Relaxed structures: amorphous SiO2/HfO2 with an oxide layer of 75% Ca and 25% Ta

Each slab has the added oxide between SiO2 below and HfO2 above. Learned potentials melted, quenched and relaxed it. DFT then relaxed only its middle, for up to 12 steps.

A slab (Ca6Hf24O107Si24Ta2), relaxed in r2SCAN:
163
Lattice="10.5 0 0 0 10.5 0 0 0 29" pbc="T T F"
O 0.8 4.905 5.304
O 2.121 7.28 5.288
O 0.813 2.128 5.649
O 3.674 9.359 5.593
O 4.831 1.484 5.698
O 10.127 7.461 5.659
O 3.021 3.514 5.765
Si 0.868 6.426 5.872
O 6.137 9.443 5.928
Si 1.425 3.586 6.052
O 0.05 10.174 6.062
Si 4.831 10.38 6.172
Si 3.241 7.932 6.26
O 5.405 4.219 6.438
O 4.287 6.705 6.444
Si 4.372 2.923 6.453
Si 9.913 8.779 6.613
O 6.742 6.724 6.681
Si 0.687 0.964 6.799
O 8.355 8.876 6.843
Si 6.857 8.357 6.924
Si 5.452 5.758 7.051
O 2.126 0.716 7.542
O 1.055 6.288 7.49
O 1.073 3.748 7.628
O 2.691 8.242 7.777
O 4.603 10.493 7.764
O 10.264 1.556 8.023
O 4.023 2.496 7.996
O 0.096 8.623 8.075
Si 3.498 0.993 8.394
Si 1.317 7.613 8.38
O 6.269 8.581 8.41
O 5.309 5.519 8.658
Si 0.381 2.865 8.782
O 9.893 4.048 9.436
O 6.861 0.397 9.492
Si 6.446 9.337 9.778
O 3.028 5.075 9.861
O 1.281 7.372 9.94
O 3.383 0.649 9.965
O 1.239 2.419 10.081
Si 4.554 5.315 10.101
O 7.959 2.665 10.262
O 7.689 8.683 10.593
Si 7.323 1.288 10.741
O 5.115 9.32 10.702
Si 9.006 3.762 10.778
O 5.298 4.065 10.941
Ca 1.204 5.31 10.865
O 4.803 6.604 11.13
O 10.288 9.215 11.164
Si 3.724 10.089 11.177
Si 1.071 8.235 11.342
O 8.336 5.074 11.431
O 2.441 9.09 11.413
O 8.307 0.424 11.701
O 6.021 1.606 11.665
Si 1.045 2.442 11.735
Si 8.756 9.322 11.67
O 10.081 3.221 11.871
Si 5.609 3.093 12.184
O 2.067 3.673 12.216
O 0.768 7.033 12.341
O 4.072 0.136 12.619
O 1.181 1.153 12.568
Si 4.911 6.565 12.757
Si 7.64 5.016 12.949
O 6.957 3.522 13.024
O 6.416 6.037 13.067
O 8.408 8.728 13.094
Ca 6.187 9.872 13.131
O 4.39 3.003 13.245
O 3.727 5.526 13.246
Si 3.142 4.029 13.397
O 4.823 7.917 13.651
Ca 2.359 10.494 13.998
O 8.721 5.202 14.097
Ca 9.784 7.286 14.11
O 1.106 8.64 14.591
O 2.309 3.851 14.763
O 6.167 9.868 15.293
Hf 5.069 8.357 15.724
O 2.846 1.398 15.809
Ca 8.938 3.617 15.753
O 0.03 1.795 15.931
O 3.227 9.357 15.939
Ta 1.639 2.801 16.229
O 3.149 6.766 16.218
Ta 1.664 8.017 16.201
O 0.029 7.002 16.326
O 6.194 6.875 16.392
O 0.291 4.264 16.807
Ca 6.654 0.645 17.42
Hf 3.265 0.26 17.522
O 8.43 2.249 17.5
O 1.242 9.416 17.554
O 5.017 9.441 17.637
O 2.531 3.737 17.686
O 8.65 10.012 17.721
Hf 10.009 0.99 17.841
O 5.096 4.458 17.816
O 8.351 5.014 17.754
O 4.658 1.59 17.87
O 1.554 1.502 17.992
Hf 3.361 5.605 17.963
Hf 10.25 5.818 18.026
Hf 6.513 5.924 18.101
O 1.716 6.813 18.429
O 4.64 6.832 18.855
O 7.018 7.602 19.084
O 9.902 7.534 19.153
Hf 8.334 3.374 19.313
Hf 4.906 3.022 19.358
Hf 1.239 8.572 19.419
Hf 5.17 8.659 19.428
Hf 8.467 8.949 19.385
O 6.728 2.229 19.485
O 10.104 2.22 19.454
Hf 1.641 3.047 19.504
O 3.157 9.543 19.549
O 10.342 4.744 19.741
O 3.138 4.698 19.846
O 10.305 10.017 19.821
O 6.797 4.789 19.87
O 6.704 9.985 19.87
O 3.226 2.049 19.992
O 1.478 3.573 21.487
O 4.975 3.575 21.489
O 8.476 3.57 21.491
O 1.477 8.821 21.503
O 4.975 8.823 21.503
O 8.476 8.819 21.501
O 1.477 0.848 21.69
O 4.98 0.848 21.692
O 8.477 0.842 21.695
O 1.476 6.1 21.687
O 4.982 6.1 21.692
O 8.479 6.098 21.688
Hf 3.228 4.988 21.973
Hf 6.729 4.985 21.976
Hf 10.227 4.985 21.973
Hf 3.227 10.235 21.986
Hf 6.726 10.233 21.988
Hf 10.229 10.233 21.986
Hf 1.478 2.324 23.072
Hf 4.978 2.323 23.073
Hf 8.478 2.319 23.075
Hf 1.478 7.566 23.082
Hf 4.979 7.569 23.084
Hf 8.479 7.566 23.082
O 3.224 3.616 23.443
O 6.724 3.612 23.445
O 10.23 3.614 23.443
O 3.228 1.177 23.503
O 6.728 1.174 23.508
O 10.228 1.175 23.504
O 3.228 6.421 23.502
O 6.733 6.419 23.506
O 10.227 6.419 23.503
O 3.226 8.861 23.458
O 6.723 8.86 23.459
O 10.228 8.861 23.458

A slab (Ca6Hf24O107Si24Ta2), relaxed in r2SCAN:
163
Lattice="10.5 0 0 0 10.5 0 0 0 29" pbc="T T F"
O 8.537 1.519 5.319
O 7.318 6.586 5.421
O 7.627 9.33 5.355
O 8.149 4.062 5.594
O 9.685 7.836 5.551
O 0.241 3.421 5.662
O 1.026 5.926 5.825
Si 7.677 0.293 6.05
Si 9.214 2.897 5.978
O 5.529 4.662 5.966
Si 8.112 7.9 5.986
O 2.837 4.144 6.213
Si 7.079 5.138 6.156
Si 0.442 7.311 6.404
O 6.146 0.677 6.483
Si 1.261 4.443 6.463
O 1.574 8.473 6.67
Si 4.309 4.074 6.892
O 4.557 2.524 7.204
O 8.451 0.153 7.468
O 9.367 2.627 7.576
O 7.882 7.853 7.606
O 7.405 5.312 7.747
Si 5.653 1.527 7.803
O 10.353 6.924 7.855
O 3.285 7.091 7.967
O 0.984 4.418 8.083
Si 2.449 8.462 8.053
Si 8.473 1.536 8.336
O 4.376 4.827 8.326
O 7.002 2.208 8.406
O 3.362 9.729 8.401
Si 7.291 6.694 8.595
O 5.745 7.101 8.744
Si 4.351 6.326 8.902
O 5.272 0.598 9.07
Si 0.141 7.553 9.319
O 1.579 8.287 9.404
O 9.72 8.86 9.502
Si 0.429 4.577 9.586
Si 3.946 10.474 9.744
O 8.878 0.927 9.767
O 7.983 6.739 10.045
O 0.427 6.143 10.125
O 9.507 3.987 10.157
O 3.136 1.216 10.385
O 1.538 3.788 10.448
O 3.935 6.179 10.44
Si 9.19 10.008 10.501
O 4.217 3.564 10.991
O 4.253 9.507 11.034
O 7.808 9.24 11.066
Si 8.144 7.623 11.453
Si 3.731 2.121 11.636
Si 4.063 5.051 11.576
O 10.193 10.491 11.667
Si 9.187 3.802 11.768
O 9.625 7.585 11.956
Si 1.617 3.808 12.059
O 8.94 2.279 12.176
O 7.917 4.683 12.187
O 2.624 5.068 12.428
Ca 1.097 6.929 12.432
O 4.91 1.502 12.459
O 2.386 2.499 12.544
Ca 6.483 0.003 12.586
O 0.118 4.229 12.574
O 5.235 5.364 12.614
O 7.08 7.096 12.56
O 3.15 7.688 12.627
Si 3.732 9.153 12.585
Si 9.622 0.952 12.896
Si 6.826 5.546 13.081
O 2.67 10.186 13.37
O 8.423 0.11 13.558
O 4.94 9.332 13.682
O 0.211 1.295 13.998
O 6.794 5.135 14.592
Ca 3.77 6.545 14.578
O 1.347 6.609 14.62
Ta 3.522 10.285 15.109
Ca 9.709 10.123 15.349
Ca 5.747 3.397 15.625
O 4.579 1.208 15.718
Ca 0.221 2.759 15.723
O 3.86 4.726 15.844
O 3.555 8.521 15.882
O 9.6 7.956 16.042
O 8.904 1.504 16.106
O 9.88 4.924 16.069
Ta 0.305 6.521 16.126
O 2.209 0.35 16.355
O 1.952 6.497 17.361
O 2.153 3.074 17.545
O 4.741 3.071 17.718
O 7.394 3.196 17.669
O 7.42 9.974 17.719
Hf 3.489 1.42 17.776
Hf 3.451 4.746 17.75
O 7.509 6.523 17.774
O 4.638 6.557 17.793
O 9.962 10.044 17.776
O 9.965 3.042 17.944
Hf 3.522 8.194 17.923
O 4.439 10.022 17.893
Hf 8.603 1.318 17.988
Hf 8.663 4.782 18.143
O 9.98 6.555 18.059
Hf 8.601 8.297 18.118
O 1.932 1.132 19.138
O 1.885 8.418 19.105
Hf 0.891 3.024 19.288
Hf 6.046 3.084 19.304
Hf 6.067 6.515 19.297
Hf 6.002 10.06 19.261
O 1.976 4.831 19.386
Hf 0.904 6.519 19.397
Hf 0.649 10.085 19.363
O 7.1 1.315 19.457
O 7.237 4.802 19.623
O 7.138 8.298 19.56
O 4.589 1.379 19.669
O 4.677 4.787 19.675
O 4.627 8.258 19.727
O 9.922 1.278 19.783
O 9.96 4.786 19.795
O 9.873 8.357 19.797
O 0.553 3.049 21.427
O 5.801 3.054 21.406
O 0.552 6.554 21.429
O 5.799 6.558 21.408
O 0.553 10.056 21.428
O 5.798 10.065 21.404
O 3.271 3.056 21.61
O 8.526 3.051 21.614
O 3.269 6.558 21.606
O 8.526 6.554 21.616
O 3.269 10.057 21.608
O 8.525 10.053 21.612
Hf 4.388 1.307 21.889
Hf 9.643 1.302 21.909
Hf 4.387 4.807 21.889
Hf 9.641 4.802 21.911
Hf 4.386 8.309 21.887
Hf 9.642 8.305 21.911
Hf 1.808 3.053 23.008
Hf 7.049 3.052 22.995
Hf 1.808 6.555 23.009
Hf 7.049 6.555 22.995
Hf 1.808 10.055 23.009
Hf 7.049 10.056 22.993
O 0.512 1.307 23.386
O 2.957 1.304 23.426
O 5.756 1.311 23.365
O 8.198 1.302 23.427
O 0.511 4.804 23.385
O 2.955 4.806 23.424
O 5.755 4.809 23.363
O 8.195 4.802 23.427
O 0.512 8.306 23.386
O 2.956 8.305 23.425
O 5.756 8.314 23.358
O 8.196 8.306 23.428

A slab (Ca6Hf24O107Si24Ta2), relaxed in r2SCAN:
163
Lattice="10.5 0 0 0 10.5 0 0 0 29" pbc="T T F"
O 0.289 7.352 5.325
O 8.168 8.371 5.324
O 7.539 0.433 5.483
O 8.546 5.795 5.533
O 2.95 8.216 5.53
O 5.524 9.154 5.455
O 7.878 3.098 5.859
Si 9.219 7.242 5.858
Si 7.068 9.426 5.925
O 3.415 0.221 6.185
O 10.325 4.081 6.23
Si 4.06 9.236 6.184
O 9.895 1.526 6.252
Si 1.636 7.568 6.251
Si 8.265 1.59 6.36
O 1.94 2.366 6.378
Si 8.732 4.411 6.351
Si 0.412 2.685 6.795
O 2.099 6.208 7.024
Si 2.875 1.327 7.229
O 1.203 8.597 7.441
O 9.375 7.399 7.475
O 7.112 9.356 7.557
O 4.313 8.902 7.736
O 7.849 1.303 7.939
O 4.19 2.051 7.875
O 8.316 4.594 7.895
Si 10.303 8.498 8.239
O 9.588 9.929 8.189
O 1.874 0.763 8.419
O 0.317 2.795 8.424
O 5.764 4.244 8.424
O 3.12 4.274 8.449
Si 2.657 5.803 8.499
Si 8.041 10.284 8.525
Si 4.426 3.384 8.778
O 3.954 6.67 8.955
Si 7.208 4.516 9.074
Si 4.296 8.23 9.203
Si 1.05 1.782 9.433
O 1.52 5.913 9.612
O 10.498 8.065 9.761
O 7.204 5.845 9.96
O 5.681 8.3 10.047
O 7.709 9.917 10.043
O 3.102 8.871 10.099
O 4.669 2.954 10.311
O 7.318 3.38 10.3
O 10.426 1.043 10.363
O 1.989 2.607 10.501
Si 0.459 6.707 10.54
O 9.685 5.723 10.687
Si 6.97 8.764 10.926
Si 6.033 2.84 11.155
Si 8.193 6.043 11.271
O 7.996 7.653 11.444
O 4.295 0.169 11.458
O 6.574 1.363 11.506
Si 3.1 9.572 11.575
O 1.659 10.349 11.843
Si 0.308 0.753 11.92
O 1.048 7.124 11.942
Si 2.01 2.981 12.105
Si 5.651 0.289 12.314
O 6.463 9.419 12.336
O 7.966 5.133 12.541
O 0.579 2.258 12.584
O 5.566 3.389 12.637
O 2.087 4.43 12.712
O 3.28 8.602 12.796
O 9.773 0.076 12.901
O 3.172 2.15 12.893
Ca 8.757 3.121 12.853
Ca 2.888 6.458 12.956
Ca 0.703 8.717 13.393
Si 4.584 2.468 13.621
O 5.348 0.987 13.755
O 8.288 1.766 14.513
O 9.216 8.651 14.547
O 1.65 7.246 14.777
Ta 8.996 10.482 14.976
O 4.454 3 15.092
Ca 2.277 3.841 15.458
Ca 6.389 1.858 15.932
O 0.022 0.079 16.012
Ca 9.793 7.149 16.093
O 0.629 5.202 16.249
O 3.628 5.567 16.154
O 7.543 10.307 16.164
Ta 2.531 7.138 16.392
O 3.593 8.65 16.505
O 1.178 8.093 17.493
O 2.238 3.431 17.737
O 5.621 0.785 17.837
O 5.868 3.444 17.792
O 9.105 8.702 17.837
O 9.142 3.532 17.948
O 2.212 0.427 17.969
O 5.785 5.957 18.028
O 9.06 6.033 17.956
O 5.773 8.76 18.029
O 9.14 0.747 18.137
Hf 4.069 9.912 18.101
Hf 0.297 10.019 18.111
Hf 0.404 4.687 18.151
Hf 4.05 4.746 18.21
O 2.316 6.023 18.163
Hf 7.445 9.916 18.252
Hf 7.453 4.672 18.433
Hf 2.221 2.015 19.377
O 3.705 8.44 19.436
Hf 5.69 2.07 19.472
Hf 9.241 2.148 19.523
Hf 5.668 7.339 19.489
Hf 9.144 7.401 19.498
O 0.53 3.202 19.627
O 3.963 3.205 19.579
Hf 1.95 7.424 19.586
O 7.427 3.239 19.835
O 7.46 8.474 19.786
O 0.351 8.626 19.777
O 0.475 0.732 19.884
O 3.992 0.673 19.89
O 7.323 0.69 19.912
O 4.058 5.904 19.945
O 0.375 5.978 19.881
O 7.445 5.966 19.989
O 2.184 1.845 21.606
O 5.68 1.842 21.605
O 9.183 1.84 21.605
O 2.176 7.093 21.601
O 5.683 7.091 21.603
O 9.185 7.09 21.603
O 2.181 4.567 21.796
O 5.683 4.565 21.796
O 9.183 4.562 21.792
O 2.183 9.819 21.797
O 5.682 9.815 21.795
O 9.183 9.815 21.794
Hf 0.433 0.435 22.088
Hf 3.933 0.436 22.089
Hf 7.433 0.433 22.087
Hf 0.431 5.685 22.085
Hf 3.932 5.683 22.084
Hf 7.434 5.682 22.085
Hf 2.182 3.099 23.189
Hf 5.682 3.097 23.188
Hf 9.183 3.098 23.187
Hf 2.181 8.347 23.185
Hf 5.682 8.348 23.184
Hf 9.183 8.347 23.186
O 0.433 1.807 23.56
O 3.933 1.808 23.561
O 7.432 1.806 23.557
O 0.43 4.249 23.614
O 3.932 4.249 23.614
O 7.434 4.248 23.615
O 0.432 7.056 23.559
O 3.928 7.058 23.552
O 7.434 7.056 23.555
O 0.431 9.498 23.615
O 3.933 9.498 23.614
O 7.431 9.497 23.614

A slab (Ca6Hf24O107Si24Ta2), relaxed in r2SCAN:
163
Lattice="10.5 0 0 0 10.5 0 0 0 29" pbc="T T F"
O 8.62 4.161 5.353
O 5.714 4.137 5.545
O 0.747 5.16 5.511
O 2.702 7.331 5.638
O 5.277 7.773 5.825
O 3.892 2.138 5.973
Si 7.195 4.681 6.023
O 7.341 6.293 5.962
Si 10.064 4.243 6.173
Si 2.022 5.938 6.228
O 3.81 9.864 6.15
O 3.202 4.806 6.261
Si 4.367 3.67 6.396
Si 3.845 8.242 6.393
O 0.061 2.708 6.522
O 7.486 8.92 6.611
Si 6.628 7.547 6.679
O 9.301 0.423 6.791
Si 3.911 0.792 6.931
Si 8.727 9.537 7.442
O 9.757 8.275 7.524
Si 9.943 1.676 7.646
O 7.202 4.192 7.561
O 9.688 4.899 7.624
O 1.394 6.51 7.61
O 2.667 0.768 7.941
O 5.21 1.019 7.927
O 4.679 3.568 7.985
O 3.847 7.892 7.997
O 6.277 7.185 8.245
Si 0.535 7.675 8.331
Si 8.517 4.153 8.481
O 8.979 2.593 8.598
O 1.433 8.998 8.575
O 0.371 0.977 8.777
Si 5.148 2.332 8.914
O 8.257 10.079 8.893
Si 1.675 0.043 8.979
Si 4.896 7.31 9.103
O 6.555 2.493 9.645
O 4.176 6.108 9.833
O 0.143 7.059 9.769
O 5.653 8.662 9.946
O 8.502 4.678 9.983
O 4.054 2.293 10.12
Si 7.169 9.394 10.118
O 2.162 0.197 10.513
O 6.915 0.234 11.052
Si 6.86 1.873 11.101
O 8.002 8.347 11.067
Si 0.794 7.119 11.226
Si 3.578 5.822 11.328
O 1.95 5.973 11.409
Si 8.71 4.131 11.531
O 1.509 8.5 11.533
O 8.2 2.541 11.626
Si 4.102 2.719 11.704
O 4.173 4.401 11.799
Si 2.024 9.973 11.959
O 5.619 2.158 12.15
O 10.195 4.1 12.166
O 4.297 6.981 12.179
O 10.068 7.168 12.296
O 7.787 5.119 12.37
Si 8.759 8.18 12.499
O 2.921 2.283 12.605
O 3.415 9.549 12.688
O 9.025 9.755 12.925
O 0.976 0.212 12.979
Si 4.13 8.201 13.267
Ca 0.991 2.715 13.538
O 5.594 8.637 13.708
Ca 6.588 0.219 13.785
Ca 6.394 5.807 13.826
O 8.114 7.49 13.805
Ca 9.531 5.423 13.946
Si 10.11 10.493 13.944
O 9.654 1.489 14.338
O 3.57 7.436 14.574
O 7.709 4.213 14.924
O 10.348 9.56 15.213
O 7.124 1.609 15.437
O 10.398 3.853 15.457
O 10.124 6.965 15.51
O 7.089 9.428 15.584
Ta 8.707 2.832 15.69
Ca 1.693 8.161 15.695
O 3.781 9.776 15.845
O 6.838 6.793 15.932
Ta 8.492 7.856 15.933
Hf 5.192 8.399 15.894
Hf 6.935 0.505 17.19
O 8.859 1.5 17.211
O 5.126 1.43 17.34
O 4.67 6.996 17.306
O 1.927 1.342 17.419
O 8.583 3.972 17.439
O 1.769 6.531 17.356
O 8.694 9.067 17.438
O 8.715 6.532 17.481
Ca 0.053 0.041 17.647
O 1.828 4.097 17.63
O 5.2 4.299 17.565
Hf 0.106 5.263 17.65
O 1.847 9.184 17.619
O 5.553 9.415 17.651
Hf 3.46 0.11 17.752
Hf 6.972 5.295 17.798
Hf 3.434 5.406 18.028
O 7.031 1.551 19.003
Hf 1.774 2.583 19.03
Hf 5.23 2.681 19.024
Hf 8.816 2.62 19.108
O 0.014 6.689 19.126
O 6.829 6.717 19.137
Hf 1.677 7.904 19.126
Hf 8.733 7.948 19.174
Hf 5.239 8.06 19.165
O 3.56 1.538 19.346
O 0.018 1.579 19.315
O 10.406 4.108 19.381
O 7.005 4.069 19.497
O 3.416 6.743 19.483
O 3.555 9.328 19.5
O 3.536 4.048 19.552
O 10.433 9.167 19.579
O 7.056 9.156 19.653
O 1.744 2.874 21.212
O 5.242 2.88 21.21
O 8.751 2.874 21.212
O 1.747 8.123 21.22
O 5.246 8.128 21.217
O 8.755 8.123 21.221
O 8.747 0.15 21.414
O 1.743 0.151 21.415
O 5.244 0.153 21.409
O 1.745 5.402 21.413
O 5.247 5.406 21.405
O 8.747 5.403 21.409
Hf 3.496 4.292 21.693
Hf 6.996 4.293 21.693
Hf 10.496 4.289 21.698
Hf 3.493 9.54 21.702
Hf 6.994 9.541 21.701
Hf 10.496 9.538 21.706
Hf 1.744 1.629 22.8
Hf 5.243 1.629 22.794
Hf 8.745 1.627 22.798
Hf 1.747 6.875 22.804
Hf 5.248 6.876 22.799
Hf 8.749 6.873 22.803
O 3.494 0.483 23.224
O 6.992 0.483 23.222
O 10.493 0.481 23.228
O 3.493 2.924 23.168
O 6.992 2.923 23.164
O 10.494 2.923 23.173
O 3.5 5.729 23.221
O 6.997 5.73 23.221
O 10.495 5.728 23.226
O -0.001 8.17 23.183
O 3.495 8.172 23.176
O 6.998 8.172 23.173

A slab (Ca6Hf24O107Si24Ta2), relaxed in r2SCAN:
163
Lattice="10.5 0 0 0 10.5 0 0 0 29" pbc="T T F"
O 6.755 5.609 5.373
O 3.919 6.022 5.363
O 9.316 6.219 5.381
O 10.026 8.776 5.38
O 8.464 3.611 5.548
O 1.366 6.71 5.546
O 8.96 0.891 5.762
Si 8.218 5.173 5.947
Si 10.4 7.28 5.947
Si 5.292 5.45 6.047
O 2.693 2.35 6.06
O 5.055 3.831 6.114
O 0.951 0.298 6.227
Si 9.948 10.167 6.23
Si 2.692 6.386 6.398
Si 8.991 2.382 6.467
Si 4.161 2.634 6.732
O 0.071 2.704 6.739
O 4.995 1.237 6.755
Si 1.38 1.749 6.826
O 3.12 7.67 7.292
O 5.401 6.365 7.414
O 5.299 9.043 7.366
O 2.547 5.173 7.491
O 8.339 5.241 7.566
O 10.437 7.407 7.578
O 9.418 9.768 7.728
O 8.08 2.36 7.821
Si 5.199 0.071 7.881
Si 4.609 7.704 7.949
O 3.86 3.095 8.254
O 1.715 1.569 8.389
O 6.625 0.3 8.588
Si 9.597 8.398 8.578
Si 3.162 4.442 8.819
O 8.208 7.57 8.847
O 3.906 0.121 8.859
Si 8.342 5.941 9.006
Si 7.388 1.681 9.132
Si 2.428 0.503 9.36
O 1.863 9.473 9.437
O 4.652 7.721 9.51
O 4.476 4.995 9.553
O 6.344 2.843 9.685
O 7.022 5.402 9.743
O 1.964 4.53 9.911
Si 5.871 4.366 10.07
O 9.518 5.607 10.052
O 10.158 8.541 10.099
O 8.418 1.218 10.309
Si 1.178 8.565 10.611
O 1.877 7.11 10.757
O 2.558 0.981 10.898
Ca 4.188 9.089 10.928
O 9.54 3.314 11.186
Si 1.823 5.518 11.207
Si 9.5 4.885 11.542
Si 9.221 1.801 11.65
O 5.593 4.461 11.673
O 0.16 1.06 11.931
O 1.529 9.364 11.989
O 0.486 5.313 12.074
Si 1.652 0.521 12.227
O 2.992 5.068 12.224
O 4.689 6.942 12.418
O 5.357 1.631 12.558
O 8.388 5.239 12.632
Si 4.544 5.311 12.603
O 8.382 1.755 12.992
O 4.37 9.35 13.119
Ca 6.794 3.371 13.325
O 2.524 0.915 13.519
Si 4.643 7.876 13.769
Ta 4.716 0.683 13.91
O 4.9 4.824 14.066
Ca 7.928 6.748 14.299
O 6.013 7.786 14.53
O 6.242 0.102 14.737
O 3.367 7.403 14.74
Ca 8.293 0.992 15.116
O 4.212 2.089 15.242
O 8.723 8.71 15.182
O 0.814 10.459 15.306
O 6.957 2.77 15.45
Ca 3.235 4.455 15.54
O 3.583 9.808 15.705
Hf 2.361 0.992 15.983
O 1.635 2.835 15.994
Si 3.206 8.298 16.12
O 7.229 6.019 16.314
Ca 6.512 8.953 16.348
Hf 10.242 9.142 16.256
Hf 5.713 2.478 16.845
O 1.714 8.11 16.791
O 9.404 0.186 17.2
O 4.359 7.791 17.163
O 6.576 0.71 17.337
O 4.838 4.475 17.437
O 3.948 1.26 17.536
O 9.9 3.993 17.665
O 2.262 4.784 17.684
Hf 1.161 3.168 17.922
Ta 6.54 5.607 17.913
O 9.892 7.893 17.851
O 1.419 0.978 18.04
O 7.108 3.757 18.081
O 6.693 7.659 18.42
Hf 1.3 7.789 18.922
Hf 9.875 0.601 19.084
Hf 8.828 3.835 19.24
Hf 3.613 4.668 19.154
Hf 4.519 7.919 19.185
O 2.888 9.249 19.155
Hf 6.716 0.64 19.273
Hf 3.293 0.898 19.294
O 8.249 1.889 19.324
O 8.017 5.739 19.266
O 2.883 6.595 19.338
O 2.69 2.875 19.432
Hf 8.651 7.704 19.371
O 8.199 9.716 19.465
O 5.271 5.931 19.648
O 5.325 2.116 19.671
O 0.067 2.538 19.724
O 0.096 6.394 19.785
O 0.284 9.407 19.781
O 5.348 9.688 19.776
O 4.091 0.775 21.377
O 9.342 0.78 21.375
O 4.095 4.276 21.378
O 9.345 4.281 21.376
O 4.097 7.781 21.38
O 9.348 7.773 21.378
O 1.366 0.775 21.571
O 6.616 0.776 21.574
O 1.37 4.276 21.573
O 6.62 4.277 21.572
O 1.375 7.775 21.571
O 6.622 7.774 21.573
Hf 0.252 2.526 21.858
Hf 5.502 2.527 21.861
Hf 0.254 6.027 21.862
Hf 5.506 6.025 21.862
Hf 0.255 9.524 21.858
Hf 5.503 9.524 21.862
Hf 2.837 0.774 22.96
Hf 8.087 0.776 22.959
Hf 2.838 4.273 22.961
Hf 8.089 4.276 22.961
Hf 2.841 7.774 22.963
Hf 8.091 7.775 22.962
O 4.129 2.525 23.33
O 9.379 2.528 23.327
O 4.132 6.023 23.331
O 9.383 6.026 23.333
O 4.132 9.527 23.335
O 9.381 9.528 23.326
O 1.688 2.523 23.387
O 6.939 2.527 23.389
O 1.691 6.026 23.391
O 6.942 6.025 23.39
O 1.69 9.524 23.387
O 6.941 9.524 23.388

A slab (Ca6Hf24O107Si24Ta2), relaxed in r2SCAN:
163
Lattice="10.5 0 0 0 10.5 0 0 0 29" pbc="T T F"
O 10.09 9.16 5.3
O 9.346 1.275 5.384
O 10.116 6.56 5.369
O 9.196 4.045 5.516
O 2.081 8.043 5.609
Si 0.441 7.893 5.881
O 7.469 5.895 6.05
Si 9.2 10.285 6.076
Si 9.087 5.543 6.161
O 4.703 9.292 6.2
O 7.614 9.796 6.172
Si 9.341 2.633 6.305
O 5.853 1.203 6.366
O 4.55 5.86 6.356
Si 3.198 8.731 6.681
Si 6.062 10.117 6.711
O 5.995 3.833 6.827
Si 6.083 5.442 6.823
O 0.166 2.857 7.207
Si 6.465 2.39 7.309
O 8.076 2.392 7.284
O 2.293 9.936 7.276
O 0.282 7.858 7.523
O 10.027 10.475 7.481
O 1.754 5.787 7.624
Si 3.392 6.002 7.558
O 9.614 5.577 7.737
O 3.493 7.612 7.834
Si 1.002 10.329 8.175
O 6.267 6.156 8.266
Si 0.398 6.431 8.333
O 6.15 9.936 8.328
O 3.85 4.76 8.527
Si 0.568 2.601 8.749
O 1.461 1.271 8.757
O 6.029 2.026 8.827
O 1.454 3.851 9.199
Si 5.894 0.536 9.518
O 1.225 9.346 9.459
Si 2.932 4.179 9.733
Si 6.465 6.708 9.816
O 9.887 2.415 9.862
O 0.298 6.41 9.93
O 7.484 8.009 10.1
O 4.447 0.428 10.29
O 3.449 2.787 10.328
O 4.995 7.017 10.463
O 9.579 10.007 10.461
O 7.046 0.145 10.58
O 6.957 5.374 10.616
O 2.879 5.416 10.769
Si 8.078 9.399 10.886
Si 0.667 9.894 10.86
Si 3.361 1.357 11.084
O 1.818 0.622 11.286
Si 9.811 2.837 11.447
Si 0.095 5.707 11.394
O 0.319 4.121 11.546
Si 3.914 6.427 11.53
O 8.311 3.412 11.779
Si 7.772 4.941 11.939
O 9.063 5.981 11.9
O 0.787 8.949 12.143
O 3.136 7.709 12.189
O 10.246 1.736 12.541
O 0.997 6.382 12.491
O 8.249 9.251 12.455
O 3.643 1.668 12.635
O 4.5 5.511 12.736
Si 1.665 7.793 12.907
O 6.031 7.875 13.308
O 7.097 5.22 13.364
Hf 1.66 1.1 13.604
Ca 8.366 7.46 13.738
Ca 8.678 0.394 13.982
O 2.713 10.019 14.03
Ca 4.963 9.733 14.128
Ta 5.484 6.366 14.213
Ca 4.633 2.97 14.336
O 1.349 7.812 14.459
O 6.211 1.31 14.736
O 0.348 0.277 14.806
O 2.447 2.351 15.035
O 4.142 7.32 15.126
O 7.871 9.082 15.136
O 4.973 4.922 15.558
O 6.996 6.724 15.621
Hf 1.584 9.303 15.77
O 5.525 9.659 16.406
O 2.753 0.312 16.632
Si 2.744 1.933 16.608
Ta 6.991 8.432 16.645
Hf 6.479 1.076 16.735
Hf 3.702 6.167 16.834
O 10.426 8.928 16.779
O 4.289 2.435 16.945
O 2.184 4.944 16.872
Ca 6.856 4.834 16.959
O 7.692 2.644 17.19
O 2.496 7.988 17.177
O 7.838 10.229 17.365
O 1.667 2.455 17.747
O 5.344 7.385 17.795
O 8.25 7.848 18.036
Hf 9.586 9.702 18.315
Ca 4.086 9.884 18.308
O 5.081 4.813 18.394
O 8.54 4.884 18.493
O 5.724 0.997 18.552
Hf 1.62 4.573 18.754
O 1.245 9.976 18.778
O 9.698 1.139 18.908
Hf 8.58 2.904 18.992
O 0.373 6.171 19.007
O 2.958 6.165 18.961
Hf 1.637 7.851 19.024
Hf 4.808 2.694 19.082
O 3.336 1.194 19.496
Hf 1.397 1.322 19.523
Hf 8.796 6.565 19.529
Hf 4.984 6.507 19.602
O 0.051 3.379 19.731
O 6.758 3.166 19.822
O 3.106 3.64 19.815
O 10.107 8.375 19.802
O 3.439 8.393 19.853
O 6.862 6.869 20.036
O 1.538 4.966 21.406
O 5.054 4.962 21.408
O 8.542 4.968 21.409
O 1.543 10.218 21.409
O 5.054 10.213 21.414
O 8.554 10.217 21.411
O 1.543 2.442 21.6
O 5.046 2.436 21.598
O 8.544 2.441 21.602
O 1.549 7.692 21.596
O 5.051 7.689 21.601
O 8.55 7.691 21.606
Hf 3.295 3.555 21.887
Hf 6.795 3.559 21.892
Hf 10.293 3.56 21.89
Hf 3.3 8.808 21.893
Hf 6.802 8.808 21.895
Hf 10.299 8.812 21.893
Hf 1.544 0.975 22.991
Hf 5.047 0.975 22.993
Hf 8.546 0.975 22.993
Hf 1.546 6.226 22.986
Hf 5.048 6.222 22.99
Hf 8.548 6.222 22.994
O 3.295 2.124 23.418
O 6.792 2.126 23.422
O 10.294 2.126 23.42
O 3.296 4.933 23.352
O 6.797 4.933 23.366
O 10.293 4.934 23.362
O 3.296 7.372 23.418
O 6.796 7.374 23.423
O 10.302 7.375 23.42
O 3.296 10.183 23.36
O 6.803 10.184 23.364
O 10.299 10.184 23.367
